Relaxed crystal structures

Mn3Pd5 (Cmmm), relaxed in PBEsol:
{"group": "Cmmm", "cell": {"a": 7.508, "b": 7.758, "c": 3.875}, "sites": [["Mn", "2a", 0, 0, 0], ["Mn", "4j", 0, 0.2579, 0.5], ["Pd", "2b", 0.5, 0, 0], ["Pd", "4e", 0.25, 0.25, 0], ["Pd", "4h", 0.2375, 0, 0.5]]}

Co5Au3 (Cmmm), relaxed in r2SCAN:
{"group": "Cmmm", "cell": {"a": 7.744, "b": 7.831, "c": 3.613}, "sites": [["Co", "2a", 0, 0, 0], ["Co", "4e", 0.25, 0.25, 0], ["Co", "4h", 0.2406, 0, 0.5], ["Au", "2b", 0.5, 0, 0], ["Au", "4j", 0, 0.2388, 0.5]]}

Ti3Al5 (Cmmm), relaxed in r2SCAN:
{"group": "Cmmm", "cell": {"a": 8.216, "b": 7.928, "c": 3.9}, "sites": [["Ti", "2a", 0, 0, 0], ["Ti", "4j", 0, 0.2574, 0.5], ["Al", "2b", 0.5, 0, 0], ["Al", "4e", 0.25, 0.25, 0], ["Al", "4h", 0.2427, 0, 0.5]]}
